Relaxed crystal structures

Na3As (Fm-3m), relaxed in r2SCAN:
{"group": "Fm-3m", "cell": {"a": 7.075}, "sites": [["Na", "4a", 0, 0, 0], ["Na", "8c", 0.25, 0.25, 0.25], ["As", "4b", 0.5, 0.5, 0.5]]}

Na2BaSn (Fm-3m), relaxed in r2SCAN:
{"group": "Fm-3m", "cell": {"a": 7.89}, "sites": [["Ba", "4a", 0, 0, 0], ["Na", "8c", 0.25, 0.25, 0.25], ["Sn", "4b", 0.5, 0.5, 0.5]]}

Na2TlSb (Fm-3m), relaxed in r2SCAN:
{"group": "Fm-3m", "cell": {"a": 7.545}, "sites": [["Tl", "4a", 0, 0, 0], ["Na", "8c", 0.25, 0.25, 0.25], ["Sb", "4b", 0.5, 0.5, 0.5]]}

Na2GaSb (Fm-3m), relaxed in r2SCAN:
{"group": "Fm-3m", "cell": {"a": 7.327}, "sites": [["Ga", "4a", 0, 0, 0], ["Na", "8c", 0.25, 0.25, 0.25], ["Sb", "4b", 0.5, 0.5, 0.5]]}

Na2InSb (Fm-3m), relaxed in r2SCAN:
{"group": "Fm-3m", "cell": {"a": 7.506}, "sites": [["In", "4a", 0, 0, 0], ["Na", "8c", 0.25, 0.25, 0.25], ["Sb", "4b", 0.5, 0.5, 0.5]]}

Na2PbSn (Fm-3m), relaxed in r2SCAN:
{"group": "Fm-3m", "cell": {"a": 7.511}, "sites": [["Pb", "4a", 0, 0, 0], ["Na", "8c", 0.25, 0.25, 0.25], ["Sn", "4b", 0.5, 0.5, 0.5]]}

Na2HgTe (Fm-3m), relaxed in r2SCAN:
{"group": "Fm-3m", "cell": {"a": 7.604}, "sites": [["Hg", "4a", 0, 0, 0], ["Na", "8c", 0.25, 0.25, 0.25], ["Te", "4b", 0.5, 0.5, 0.5]]}
